Relaxed structures from a DFT study of P on O's site in HfZrO4 (P21)

They can include metastable forms and reference structures, such as a clean host or a free molecule. Learned potentials proposed many of the starting structures, and made any amorphous part.

A periodic cell (Hf32O127PZr32, charge +5), relaxed in r2SCAN:
192
Lattice="10.1016 -10.1551 -0.0009 -10.1016 -10.1551 0.0009 -10.097 0 -10.5312" pbc="T T T"
Hf -13.982 -15.226 -10.378
Hf -8.919 -15.225 -10.407
Hf -13.94 -10.164 -10.355
Hf -3.903 -10.107 -10.374
Hf -8.954 -5.047 -10.379
Hf -8.921 -10.168 -10.343
Hf -13.999 -5.105 -10.344
O -7.831 -16.969 -9.831
O -12.945 -11.973 -9.821
O -7.887 -11.969 -9.794
O -12.936 -6.884 -9.832
O -7.921 -6.857 -9.848
O -2.868 -6.84 -9.838
O -7.882 -1.83 -9.703
O -2.603 -11.731 -9.582
O -10.304 -14.03 -9.328
O -5.273 -13.963 -9.312
O -15.349 -8.889 -9.294
O -10.278 -8.859 -9.33
O -5.259 -8.874 -9.324
O -5.246 -3.807 -9.306
O -10.226 -3.543 -9.257
O -10.319 -16.683 -9.176
O -0.019 -10.48 -9.217
O -5.195 -16.492 -9.111
O -15.292 -11.43 -9.12
O -10.268 -11.446 -9.095
O -5.185 -11.415 -9.145
O -5.252 -6.332 -9.139
O -10.293 -6.245 -9.143
O -7.992 -19.46 -8.87
O -2.869 -14.478 -8.654
O -2.887 -9.295 -8.671
O -7.987 -14.632 -8.577
O -13.002 -14.543 -8.605
O -12.987 -9.466 -8.59
O -7.936 -9.431 -8.599
O -7.894 -4.449 -8.648
Zr -8.775 -17.511 -8.083
Zr -13.916 -12.704 -8.052
Zr -3.98 -12.749 -8.061
P 1.101 -10.243 -8.071
Zr -13.916 -7.605 -8.055
Zr -8.922 -7.579 -8.068
Zr -3.909 -7.562 -8.064
Zr -8.914 -12.727 -8.036
Zr -8.649 -2.762 -7.786
Zr -11.318 -15.263 -7.74
Zr -6.209 -15.204 -7.71
Zr -1.625 -10.454 -7.721
Zr -16.124 -10.169 -7.675
Zr -11.251 -10.152 -7.716
Zr -6.252 -10.147 -7.72
Zr -11.297 -5.051 -7.698
Zr -6.18 -5.094 -7.707
O 0.267 -9.104 -7.26
O -7.133 -17.02 -7.157
O -12.219 -12.007 -7.183
O -7.19 -12.021 -7.182
O -12.234 -6.901 -7.179
O -7.2 -6.904 -7.169
O -2.179 -6.907 -7.17
O -6.972 -1.868 -7.16
O -2.287 -12.185 -7.055
O -9.921 -14.032 -6.668
O -9.895 -8.887 -6.65
O -4.857 -8.886 -6.664
O -4.858 -13.973 -6.636
O -14.925 -8.874 -6.614
O -9.952 -3.839 -6.585
O -4.847 -3.807 -6.621
O -9.878 -16.616 -6.481
O -4.835 -16.503 -6.454
O -14.847 -11.384 -6.461
O -4.852 -11.426 -6.452
O -9.883 -6.353 -6.469
O -4.861 -6.335 -6.455
O -9.874 -11.455 -6.438
O 0.004 -11.444 -6.356
O 2.772 -9.417 -6.115
O -7.367 -4.196 -6.08
O -7.252 -14.486 -5.963
O -2.201 -9.439 -6.035
O -2.189 -4.357 -5.984
O -2.194 -14.569 -5.918
O -12.265 -9.42 -5.948
O -7.232 -9.44 -5.942
Hf -6.184 -17.768 -5.402
Hf -11.269 -12.716 -5.438
Hf -6.23 -12.7 -5.411
Hf -11.25 -7.619 -5.419
Hf -6.228 -7.63 -5.433
Hf -1.25 -7.615 -5.428
Hf -6.131 -2.531 -5.394
Hf -1.211 -12.768 -5.306
Hf -8.915 -15.26 -5.103
Hf -3.877 -15.258 -5.067
Hf -8.924 -10.16 -5.069
Hf -3.903 -10.163 -5.062
Hf -8.93 -5.101 -5.066
Hf -3.87 -5.069 -5.087
Hf 1.244 -10.276 -5.008
Hf -13.905 -10.146 -5.046
O 2.235 -11.994 -4.56
O -2.826 -6.851 -4.557
O 2.228 -6.882 -4.578
O -2.853 -17.062 -4.539
O -7.873 -11.954 -4.491
O -2.836 -11.907 -4.494
O -7.881 -6.867 -4.543
O -2.821 -1.802 -4.537
O -0.129 -8.918 -4.253
O 4.856 -8.896 -4.051
O -5.248 -3.832 -4.052
O -0.188 -3.835 -4.074
O -5.253 -13.968 -4.038
O -0.178 -13.993 -4.004
O -10.293 -8.897 -4.014
O -5.228 -8.881 -4.047
O -5.244 -16.515 -3.865
O -0.177 -16.521 -3.86
O 4.887 -11.43 -3.857
O -5.212 -6.354 -3.865
O -0.187 -6.384 -3.892
O -0.125 -11.464 -3.774
O -10.28 -11.447 -3.838
O -5.231 -11.427 -3.84
O -7.949 -14.53 -3.359
O 2.185 -14.535 -3.359
O 2.198 -9.466 -3.371
O -2.835 -9.395 -3.395
O -2.887 -19.598 -3.3
O -2.882 -14.502 -3.339
O -7.924 -9.43 -3.32
O -2.884 -4.369 -3.346
Zr -3.899 -17.767 -2.801
Zr -8.957 -12.753 -2.827
Zr -3.864 -12.699 -2.768
Zr -8.894 -7.612 -2.78
Zr -3.848 -7.594 -2.791
Zr 1.194 -7.632 -2.825
Zr -3.884 -2.551 -2.789
Zr 1.218 -12.724 -2.731
Zr -6.242 -15.241 -2.464
Zr -1.17 -15.207 -2.473
Zr -1.19 -10.185 -2.458
Zr -6.15 -10.086 -2.494
Zr -6.225 -5.079 -2.469
Zr -1.181 -5.13 -2.509
Zr -11.298 -10.171 -2.448
Zr 3.891 -10.149 -2.438
O -2.176 -17.034 -1.921
O -2.167 -11.979 -1.883
O 2.916 -11.971 -1.913
O -7.195 -6.876 -1.897
O -2.144 -6.922 -1.923
O 2.884 -6.913 -1.933
O -2.265 -1.791 -1.85
O -7.458 -11.699 -1.703
O 0.177 -8.907 -1.464
O -4.902 -13.955 -1.38
O 0.182 -13.975 -1.385
O -4.771 -8.872 -1.389
O 5.24 -8.883 -1.382
O 0.128 -3.866 -1.409
O -4.875 -3.809 -1.377
O -9.876 -8.942 -1.293
O -4.874 -16.494 -1.206
O 0.193 -16.512 -1.228
O -4.912 -11.425 -1.199
O 0.206 -11.447 -1.153
O 5.259 -11.421 -1.17
O 0.213 -6.368 -1.215
O -4.828 -6.335 -1.208
O 0.066 -1.402 -1.226
O -7.109 -9.293 -0.773
O 2.792 -4.244 -0.752
O -2.208 -14.495 -0.709
O 2.824 -14.452 -0.715
O -2.169 -9.439 -0.688
O 2.842 -9.419 -0.704
O 7.911 -9.359 -0.685
O -2.24 -4.354 -0.718
Hf -1.275 -17.723 -0.287
Hf -8.607 -10.47 -0.347
Hf 3.863 -12.68 -0.175
Hf -6.149 -7.574 -0.171
Hf -1.157 -7.626 -0.181
Hf 3.84 -7.613 -0.162
Hf -1.291 -2.665 -0.212
Hf -6.191 -12.725 -0.121
Hf -1.164 -12.705 -0.142

A periodic cell (Hf32O127PZr32, charge +4, atomic moments summing to 0.7 μB), relaxed in r2SCAN:
192
Lattice="10.1016 -10.1551 -0.0009 -10.1016 -10.1551 0.0009 -10.097 0 -10.5312" pbc="T T T"
Hf -19.656 -10.1 -10.527
Hf -13.942 -15.27 -10.368
Hf -8.922 -15.209 -10.356
Hf -8.92 -5.082 -10.363
Hf -13.945 -10.156 -10.339
Hf -3.848 -10.169 -10.339
Hf -8.912 -10.149 -10.349
Hf -13.981 -5.055 -10.339
O -7.822 -1.65 -9.861
O -7.922 -17.125 -9.768
O -7.886 -11.956 -9.821
O -2.868 -12.009 -9.827
O -12.944 -11.949 -9.833
O -12.948 -6.884 -9.81
O -2.862 -6.907 -9.823
O -7.864 -6.84 -9.811
P -17.461 -10.343 -9.469
O -5.192 -3.834 -9.357
O -10.279 -13.929 -9.317
O -5.245 -13.947 -9.302
O -10.296 -8.873 -9.322
O -5.226 -8.884 -9.303
O -10.263 -3.782 -9.311
O -15.393 -8.863 -9.232
O -0.185 -8.773 -9.221
O -5.231 -16.476 -9.135
O -10.311 -16.43 -9.133
O -15.335 -11.443 -9.147
O -10.267 -11.404 -9.121
O -5.207 -11.407 -9.121
O -0.217 -11.409 -9.143
O -5.207 -6.352 -9.11
O -10.264 -6.329 -9.127
O -7.961 -14.568 -8.585
O -12.977 -14.539 -8.613
O -2.878 -14.535 -8.602
O -13.032 -9.469 -8.565
O -2.883 -9.471 -8.579
O -7.926 -9.437 -8.603
O -7.896 -4.275 -8.636
Zr -13.903 -12.741 -8.068
Zr -8.904 -12.674 -8.056
Zr -13.925 -7.568 -8.052
Zr -8.904 -7.605 -8.054
Zr -9.001 -17.593 -7.978
Zr -3.86 -12.678 -8.043
Zr -3.86 -7.615 -8.029
Zr -8.943 -2.576 -7.965
Zr -11.287 -15.175 -7.701
Zr -6.23 -15.202 -7.713
Zr -11.26 -10.139 -7.717
Zr -6.219 -10.145 -7.726
Zr -1.203 -10.137 -7.656
Zr -11.278 -5.078 -7.726
Zr -6.223 -5.082 -7.738
Zr -16.007 -10.17 -7.454
O -7.203 -17.088 -7.182
O -12.219 -12.016 -7.194
O -7.184 -11.994 -7.183
O -2.137 -11.977 -7.168
O -12.232 -6.917 -7.171
O -7.199 -6.894 -7.165
O -2.129 -6.907 -7.174
O -7.191 -1.777 -7.202
O -4.85 -13.957 -6.658
O -9.894 -8.873 -6.667
O 0.267 -8.876 -6.672
O -9.909 -3.804 -6.651
O -4.878 -3.81 -6.684
O -9.904 -13.944 -6.646
O -4.847 -8.883 -6.642
O -9.902 -16.461 -6.461
O -4.857 -16.479 -6.478
O -9.876 -11.405 -6.46
O -4.835 -11.418 -6.455
O 0.211 -11.421 -6.455
O -14.803 -8.826 -6.508
O -9.889 -6.333 -6.453
O -14.848 -11.455 -6.408
O -4.841 -6.345 -6.45
O 2.89 -9.403 -6.059
O -7.235 -14.49 -5.959
O -2.18 -14.488 -5.961
O -7.27 -4.314 -5.977
O -2.21 -4.316 -5.956
O -12.232 -9.456 -5.91
O -7.23 -9.408 -5.933
O -2.165 -9.404 -5.931
Hf -6.199 -17.733 -5.404
Hf -11.249 -12.68 -5.426
Hf -6.201 -12.698 -5.439
Hf -1.163 -12.693 -5.411
Hf -11.25 -7.616 -5.418
Hf -6.203 -7.614 -5.423
Hf -1.171 -7.603 -5.401
Hf -6.226 -2.579 -5.414
Hf -8.907 -15.214 -5.078
Hf -3.856 -15.228 -5.101
Hf -8.902 -10.155 -5.092
Hf 1.201 -10.155 -5.077
Hf -3.868 -10.146 -5.094
Hf -8.92 -5.08 -5.075
Hf -3.867 -5.092 -5.076
Hf -13.908 -10.13 -4.996
O -2.846 -17.046 -4.553
O 2.218 -11.959 -4.572
O -2.828 -11.945 -4.559
O 2.215 -6.868 -4.562
O -7.855 -11.935 -4.533
O -7.878 -6.867 -4.534
O -2.844 -6.892 -4.536
O -2.783 -1.746 -4.506
O -5.222 -13.957 -4.064
O -0.177 -13.955 -4.05
O -10.259 -8.889 -4.072
O -5.238 -8.899 -4.051
O -0.181 -8.887 -4.064
O -5.248 -3.823 -4.063
O -0.18 -3.807 -4.06
O 4.841 -8.866 -4.003
O -5.231 -16.485 -3.879
O -0.181 -16.497 -3.856
O -10.243 -11.436 -3.873
O -5.201 -11.426 -3.87
O -0.152 -11.412 -3.862
O 4.887 -11.424 -3.854
O -0.163 -6.352 -3.869
O -5.221 -6.366 -3.831
O 2.188 -9.454 -3.37
O -2.902 -19.564 -3.274
O -7.931 -14.527 -3.346
O -2.869 -14.531 -3.345
O 2.171 -14.54 -3.324
O -2.911 -9.47 -3.309
O -2.889 -4.38 -3.336
O -7.926 -9.458 -3.228
Zr -3.892 -17.72 -2.783
Zr -8.893 -12.718 -2.806
Zr -3.802 -12.695 -2.82
Zr 1.205 -12.676 -2.783
Zr -8.895 -7.575 -2.818
Zr -3.867 -7.638 -2.766
Zr 1.201 -7.625 -2.787
Zr -3.888 -2.551 -2.787
Zr -11.331 -10.207 -2.571
Zr -6.235 -15.247 -2.485
Zr -1.156 -15.205 -2.459
Zr -6.189 -10.225 -2.54
Zr -1.165 -10.151 -2.465
Zr -6.23 -5.086 -2.452
Zr -1.174 -5.099 -2.485
Zr 3.898 -10.143 -2.436
O -2.17 -17.055 -1.887
O -7.185 -11.999 -1.895
O -2.114 -12.005 -1.926
O 2.913 -11.995 -1.916
O -2.148 -6.931 -1.922
O 2.914 -6.92 -1.923
O -2.196 -1.857 -1.919
O -7.202 -6.96 -1.841
O -9.989 -8.83 -1.486
O -4.834 -13.982 -1.42
O 0.208 -13.951 -1.382
O 0.184 -8.891 -1.396
O 5.31 -8.889 -1.355
O -4.868 -3.816 -1.387
O 0.188 -3.842 -1.402
O -5.021 -8.903 -1.332
O 0.116 -1.359 -1.28
O -4.861 -16.496 -1.201
O 0.211 -16.486 -1.191
O -4.804 -11.436 -1.221
O 0.214 -11.414 -1.194
O 5.251 -11.42 -1.186
O 0.213 -6.359 -1.198
O -4.821 -6.342 -1.183
O -2.174 -14.505 -0.687
O 2.877 -14.53 -0.669
O -2.226 -9.402 -0.696
O 2.868 -9.403 -0.702
O -2.195 -4.386 -0.698
O 2.858 -4.314 -0.718
O 8.114 -9.562 -0.575
Hf -6.074 -12.807 -0.261
O -7.374 -9.588 -0.34
Hf -1.205 -17.683 -0.175
Hf -1.143 -12.68 -0.16
Hf 3.889 -12.687 -0.154
Hf -1.159 -7.611 -0.169
Hf -1.254 -2.637 -0.184
Hf 3.895 -7.624 -0.143
Hf -6.167 -7.505 -0.103

A periodic cell (Hf16O63PZr16, charge +1), relaxed in r2SCAN:
96
Lattice="-0.0046 0 10.5321 10.0993 0 5.2652 -0.0023 10.1551 5.266" pbc="T T T"
Zr 1.119 2.774 2.493
P 2.044 0.443 2.632
O 2.888 3.287 3.386
O 0.191 6.394 3.882
O 5.278 1.316 3.953
O 0.13 1.384 3.954
O 0.163 3.902 4.066
O 2.684 0.569 4.267
O 7.935 0.708 4.589
O 2.857 5.823 4.554
Hf 3.918 2.622 5.113
Hf 6.26 0.018 5.507
Hf 1.183 5.131 5.459
O 7.206 3.24 5.935
O 2.16 8.341 5.891
O 2.19 3.271 5.953
O 4.865 6.319 6.447
O 4.801 1.268 6.459
O 9.964 1.329 6.453
O 4.846 3.808 6.645
O 2.164 0.73 7.116
O 7.227 0.729 7.212
O 7.208 5.742 7.159
O 2.164 5.806 7.185
Zr 1.169 2.573 7.727
Zr 6.228 2.564 7.745
Zr 6.301 7.529 7.719
Zr 1.249 7.741 7.725
Zr 4.325 10.049 8.031
Zr 3.858 0.004 8.066
Zr 8.98 0.048 8.062
Zr 3.853 5.104 8.07
Zr 8.917 5.142 8.081
O 2.88 3.237 8.612
O 7.935 3.277 8.605
O 3.085 8.143 8.552
O 7.978 8.272 8.582
O 0.17 1.276 9.107
O 5.203 1.264 9.112
O 5.257 6.316 9.132
O 0.216 6.385 9.117
O 0.195 3.828 9.307
O 5.234 3.796 9.329
O 5.369 8.844 9.375
O 0.158 8.907 9.352
O 7.903 0.772 9.84
O 7.886 5.818 9.83
O 2.798 0.732 9.903
O 2.874 5.776 9.864
Hf 3.845 2.541 10.372
Hf 8.911 2.595 10.37
Hf 3.877 7.6 10.363
Hf 8.907 7.616 10.377
Hf 1.149 5.116 10.665
Hf 6.2 5.077 10.699
Hf 1.055 10.153 10.784
O 7.217 3.272 11.241
O 7.23 8.345 11.238
O 2.188 8.364 11.206
O 2.17 3.293 11.252
O 4.882 1.261 11.702
O 4.848 6.346 11.736
O 9.912 6.382 11.748
O 9.821 1.295 11.783
O 4.838 3.804 11.932
O 9.917 3.837 11.919
O 4.863 8.902 11.946
O 9.827 8.902 11.856
O 7.207 5.782 12.446
O 7.102 0.646 12.508
O 2.112 5.761 12.463
Zr 6.238 2.584 12.988
Zr 1.182 7.62 12.984
Zr 6.243 7.629 12.997
Zr 8.861 0.017 13.325
Zr 3.855 5.102 13.316
Zr 8.941 5.127 13.311
O 7.946 3.247 13.86
O 2.884 8.328 13.855
O 7.933 8.371 13.867
O 5.23 6.355 14.386
O 0.168 8.906 14.549
O 5.238 3.836 14.576
O 5.229 8.891 14.581
O 7.906 5.823 15.076
Hf 8.916 2.562 15.616
Hf 3.874 7.598 15.611
Hf 8.919 7.614 15.6
Hf 6.225 5.076 15.937
Hf 1.057 10.111 15.865
Hf 6.255 10.142 15.901
O 7.288 8.356 16.489
O 9.896 6.392 16.998
O 9.821 3.885 17.139
O 4.958 8.8 17.131
O 9.913 8.912 17.201

A periodic cell (Hf16O63PZr16, charge +1), relaxed in r2SCAN:
96
Lattice="-0.0046 0 10.5321 10.0993 0 5.2652 -0.0023 10.1551 5.266" pbc="T T T"
P 2.335 0.661 1.706
Zr 1.122 2.755 2.469
O 2.857 3.329 3.4
O 0.247 1.326 3.849
O 0.182 6.343 3.856
O 5.427 1.306 3.977
O 0.155 3.869 4.085
O 2.937 0.718 4.521
O 8.019 0.635 4.608
O 2.854 5.823 4.554
Hf 3.888 2.557 5.099
Hf 1.22 0.036 5.421
Hf 1.176 5.122 5.447
O 2.069 8.194 5.843
O 7.205 3.231 5.951
O 2.213 3.282 5.987
O 4.844 6.325 6.444
O 4.856 1.257 6.475
O 9.778 1.354 6.49
O 4.859 3.792 6.671
O 7.191 5.742 7.159
O 2.15 5.775 7.209
O 2.179 0.712 7.259
O 7.166 0.677 7.261
Zr 1.183 2.578 7.725
Zr 6.26 7.541 7.703
Zr 1.255 7.71 7.685
Zr 6.201 2.538 7.764
Zr 8.946 0.065 8.094
Zr 3.85 5.06 8.062
Zr 8.9 5.115 8.058
Zr 4.266 10.092 8.226
O 7.948 3.234 8.586
O 2.998 8.258 8.603
O 7.936 8.27 8.561
O 2.888 3.19 8.673
O 0.153 1.283 9.081
O 5.232 6.303 9.112
O 0.205 6.41 9.113
O 5.062 1.25 9.162
O 0.204 3.844 9.315
O 5.257 3.79 9.344
O 0.24 8.954 9.288
O 5.37 8.804 9.412
O 7.897 0.775 9.839
O 2.869 5.795 9.841
O 7.874 5.801 9.814
Hf 8.874 7.557 10.338
Hf 8.932 2.571 10.366
Hf 3.878 7.57 10.363
O 2.655 0.803 10.5
Hf 3.875 2.612 10.462
Hf 1.148 5.145 10.671
Hf 6.206 5.082 10.702
Hf 6.324 10.152 10.772
O 7.254 3.291 11.231
O 7.241 8.298 11.247
O 2.239 8.396 11.229
O 2.188 3.415 11.272
O 9.929 1.29 11.703
O 4.861 6.344 11.739
O 9.895 6.364 11.734
O 4.961 1.296 11.763
O 4.852 3.822 11.934
O 9.917 3.831 11.928
O 4.903 8.873 11.946
O 9.787 8.897 11.879
O 2.138 5.835 12.446
O 7.195 0.697 12.476
O 7.21 5.765 12.455
Zr 6.258 2.596 12.988
Zr 1.175 7.637 12.974
Zr 6.269 7.597 13.028
Zr 3.923 10.091 13.237
Zr 3.839 5.108 13.337
Zr 8.953 5.127 13.32
O 7.956 3.254 13.865
O 2.875 8.38 13.878
O 7.955 8.363 13.882
O 5.219 6.349 14.394
O 0.113 8.82 14.483
O 5.23 3.818 14.574
O 5.24 8.885 14.597
O 7.899 5.835 15.083
Hf 8.893 2.593 15.605
Hf 3.84 7.608 15.627
Hf 8.952 7.655 15.594
Hf 6.213 5.067 15.938
Hf 0.755 10.101 15.86
Hf 6.228 10.142 15.947
O 7.278 8.372 16.491
O 9.888 6.404 16.994
O 9.85 3.898 17.143
O 9.945 8.92 17.133
O 4.907 8.861 17.197
Zr 8.886 10.14 18.507

A periodic cell (Hf16O63PZr16, charge +3), relaxed in r2SCAN:
96
Lattice="-0.0046 0 10.5321 10.0993 0 5.2652 -0.0023 10.1551 5.266" pbc="T T T"
Zr 0.756 2.785 2.406
P 2.624 1.385 2.945
O 2.804 2.986 3.307
O 0.116 1.345 3.878
O 0.198 6.399 3.895
O 5.299 1.263 3.971
O 0.148 3.921 4.05
O 2.713 0.816 4.489
O 2.844 5.771 4.511
O 7.947 0.663 4.581
Hf 3.958 2.583 5.253
Hf 6.27 0.012 5.511
Hf 1.17 5.124 5.454
O 7.132 3.162 5.887
O 2.216 3.322 5.955
O 2.273 8.515 6.011
O 4.867 6.274 6.417
O 4.822 1.247 6.507
O 9.95 1.303 6.462
O 4.864 3.788 6.694
O 7.189 5.679 7.135
O 2.198 5.883 7.141
O 2.156 0.736 7.153
O 7.216 0.717 7.222
Zr 1.156 2.565 7.723
Zr 6.353 7.47 7.694
Zr 1.243 7.67 7.742
Zr 6.249 2.548 7.773
Zr 4.406 9.915 8.019
Zr 8.914 0.004 8.074
Zr 3.861 5.089 8.059
Zr 8.892 5.199 8.092
O 2.848 3.28 8.632
O 7.992 3.257 8.567
O 8.018 8.216 8.566
O 2.995 8.425 8.592
O 0.145 1.273 9.087
O 5.189 1.254 9.112
O 5.218 6.318 9.112
O 0.189 6.364 9.101
O 0.169 3.814 9.265
O 5.229 3.793 9.334
O 0.225 8.921 9.315
O 5.425 8.796 9.386
O 7.897 0.77 9.845
O 7.86 5.836 9.818
O 2.816 5.871 9.806
O 2.791 0.759 9.898
Hf 3.828 2.534 10.352
Hf 8.891 2.58 10.379
Hf 3.874 7.618 10.362
Hf 8.925 7.626 10.386
Hf 1.141 5.092 10.635
Hf 6.191 5.065 10.693
Hf 1.057 10.146 10.782
O 7.199 3.259 11.227
O 2.215 8.393 11.23
O 2.092 3.247 11.274
O 7.289 8.371 11.274
O 4.883 1.215 11.67
O 4.817 6.332 11.729
O 9.907 6.387 11.749
O 9.823 1.281 11.754
O 4.793 3.772 11.932
O 9.909 3.829 11.896
O 4.87 8.881 11.937
O 9.967 8.929 11.934
O 2.104 5.718 12.446
O 7.183 5.777 12.429
O 7.075 0.599 12.518
Zr 6.188 2.531 12.98
Zr 1.185 7.604 12.979
Zr 6.244 7.621 12.998
Zr 3.871 5.123 13.273
Zr 8.911 5.109 13.298
Zr 3.845 10.135 13.34
O 7.887 3.245 13.842
O 2.866 8.306 13.891
O 7.94 8.357 13.882
O 5.221 6.334 14.357
O 5.122 3.806 14.57
O 0.179 8.904 14.573
O 5.223 8.863 14.576
O 7.891 5.815 15.066
Hf 8.855 2.542 15.545
Hf 3.868 7.57 15.612
Hf 8.948 7.604 15.592
Hf 1.07 10.137 15.848
Hf 6.218 5.032 15.899
Hf 6.258 10.113 15.885
O 7.323 8.334 16.491
O 9.666 3.934 17.019
O 9.911 6.386 16.994
O 5.005 8.726 17.1
O 9.926 8.897 17.196
Zr 8.856 10.138 18.573

A periodic cell (Hf16O63PZr16, charge +3), relaxed in r2SCAN:
96
Lattice="-0.0046 0 10.5321 10.0993 0 5.2652 -0.0023 10.1551 5.266" pbc="T T T"
O 0.02 1.305 1.193
Zr 1.122 2.704 2.52
Zr 4.417 0.101 2.953
O 2.894 3.235 3.355
O 0.277 1.266 3.824
O 0.163 6.356 3.868
O 5.493 1.409 4.056
O 0.193 3.833 4.052
O 2.964 0.72 4.454
O 8.045 0.63 4.641
O 2.81 5.895 4.553
Hf 3.9 2.561 5.135
Hf 1.215 0.008 5.429
Hf 1.162 5.102 5.426
Hf 6.331 0.027 5.565
O 2.215 3.331 5.965
O 7.231 3.266 5.965
O 2.279 8.579 6.05
O 4.871 1.281 6.534
O 4.84 6.358 6.451
O 4.855 3.824 6.675
O 2.191 0.757 7.146
O 7.296 0.755 7.228
O 7.195 5.786 7.161
O 2.123 5.881 7.151
P 2.258 9.556 7.421
Zr 1.176 2.581 7.7
Zr 0.906 7.497 7.735
Zr 6.256 7.573 7.71
Zr 6.218 2.581 7.763
Zr 3.865 0.025 8.083
Zr 3.825 5.112 8.051
Zr 8.89 5.113 8.062
O 2.884 8.452 8.484
O 2.848 3.314 8.641
O 7.95 3.258 8.612
O 7.935 8.308 8.56
O 0.129 1.278 9.016
O 0.1 6.293 9.143
O 5.179 6.376 9.114
O 5.204 1.287 9.179
O 0.175 3.783 9.348
O 5.226 3.837 9.318
O 0.174 8.856 9.358
O 5.35 8.888 9.397
O 7.936 0.74 9.839
O 7.85 5.825 9.804
O 2.792 5.919 9.8
O 2.757 0.797 9.914
Hf 8.854 7.617 10.304
Hf 0.963 0.041 10.419
Hf 8.915 2.546 10.354
Hf 3.847 2.579 10.371
Hf 3.915 7.623 10.416
Hf 6.237 0.037 10.681
Hf 1.159 5.071 10.684
Hf 6.185 5.102 10.679
O 7.251 3.292 11.232
O 7.198 8.3 11.241
O 2.24 8.385 11.22
O 2.181 3.275 11.289
O 9.91 1.269 11.68
O 9.817 6.331 11.727
O 4.822 6.385 11.73
O 4.842 1.347 11.798
O 9.781 8.867 11.765
O 9.907 3.812 11.922
O 4.834 3.865 11.904
O 4.874 8.91 11.985
O 2.128 5.767 12.446
O 7.108 0.716 12.507
O 7.135 5.724 12.471
Zr 6.232 2.67 12.971
Zr 1.181 7.608 12.967
Zr 6.254 7.619 13.018
Zr 8.84 5.026 13.338
Zr 3.835 5.1 13.333
Zr 8.989 10.14 13.33
O 7.982 8.318 13.846
O 7.939 3.211 13.908
O 2.84 8.384 13.941
O 5.193 6.379 14.394
O 0.155 8.859 14.479
O 5.2 3.861 14.578
O 5.262 8.905 14.605
O 7.842 5.829 15.083
Hf 8.902 2.531 15.649
Hf 3.944 7.62 15.591
Hf 8.894 7.613 15.65
Hf 6.2 5.065 15.962
O 7.266 8.409 16.495
O 9.899 6.356 16.987
O 9.868 3.837 17.201
O 4.928 8.905 17.215
O 9.947 8.898 17.168
Zr 8.856 10.148 18.495

A periodic cell (Hf16O63PZr16, charge +5), relaxed in r2SCAN:
96
Lattice="-0.0046 0 10.5321 10.0993 0 5.2652 -0.0023 10.1551 5.266" pbc="T T T"
Zr 1.057 2.654 2.701
O 2.86 3.287 3.376
O 0.149 6.312 3.837
O 0.196 1.267 3.909
O 5.285 1.258 3.915
O 0.162 3.835 4.12
O 2.792 0.76 4.493
O 7.966 0.713 4.589
Hf 3.888 2.555 5.107
Hf 1.167 5.111 5.449
O 7.329 3.316 5.937
O 2.217 3.319 5.995
O 2.169 8.485 6.042
O 4.836 6.382 6.436
O 4.877 1.274 6.471
O 10.078 1.256 6.518
O 4.885 3.826 6.598
O 2.189 0.735 7.213
O 7.242 0.719 7.178
O 7.184 5.786 7.159
O 2.159 5.861 7.167
Zr 6.326 2.578 7.618
Zr 1.179 2.547 7.709
Zr 1.146 7.64 7.722
Zr 6.216 7.582 7.731
Zr 8.89 5.079 8.018
Zr 3.877 5.158 7.956
Zr 8.918 0.022 8.099
Zr 3.983 9.984 8.329
O 8.052 3.164 8.549
O 2.954 3.264 8.62
O 7.84 8.358 8.61
O 2.876 8.27 8.672
O 0.178 1.207 9.093
O 5.476 3.956 9.141
O 0.203 6.349 9.146
O 5.187 6.385 9.129
O 5.205 1.336 9.181
O 0.21 8.9 9.306
O 0.259 3.773 9.354
O 5.222 8.853 9.435
O 7.884 5.792 9.774
O 7.91 0.725 9.856
O 2.892 5.674 9.854
O 2.762 0.75 10.147
Hf 4.202 2.837 10.086
Hf 8.817 7.535 10.342
Hf 8.882 2.546 10.406
Hf 3.829 7.517 10.428
Hf 1.096 5.17 10.648
Hf 6.246 5.163 10.735
Hf 1.152 10.135 10.749
Hf 6.276 10.153 10.736
O 7.204 3.285 11.224
O 7.195 8.308 11.242
O 2.187 8.339 11.266
O 2.412 2.784 11.378
P 2.864 1.29 11.625
O 9.893 6.357 11.739
O 4.451 1.335 11.812
O 9.883 1.272 11.75
O 4.873 3.856 11.835
O 4.857 6.363 11.785
O 9.911 3.809 11.949
O 9.82 8.875 11.889
O 4.855 8.893 11.986
O 7.042 0.753 12.435
O 2.145 5.737 12.398
O 7.233 5.797 12.447
Zr 6.262 2.619 13.047
Zr 1.161 7.582 13
Zr 6.236 7.622 13.04
Zr 8.817 0.003 13.269
Zr 3.853 5.108 13.342
Zr 8.925 5.085 13.328
Zr 3.907 10.14 13.267
O 7.97 3.228 13.882
O 7.922 8.381 13.898
O 2.77 8.466 13.953
O 5.203 6.372 14.412
O 0.035 8.792 14.513
O 5.237 3.823 14.55
O 5.186 8.913 14.611
O 2.791 5.915 15.054
O 7.897 5.853 15.061
Hf 8.993 2.503 15.63
Hf 8.926 7.638 15.612
Hf 3.821 7.655 15.634
Hf 0.872 9.944 15.834
Hf 6.218 5.114 15.925
Hf 6.284 10.06 15.945
O 7.254 8.375 16.495
O 9.868 6.361 16.982
O 10.051 3.827 17.188
O 4.871 8.934 17.242
O 9.901 8.887 17.191
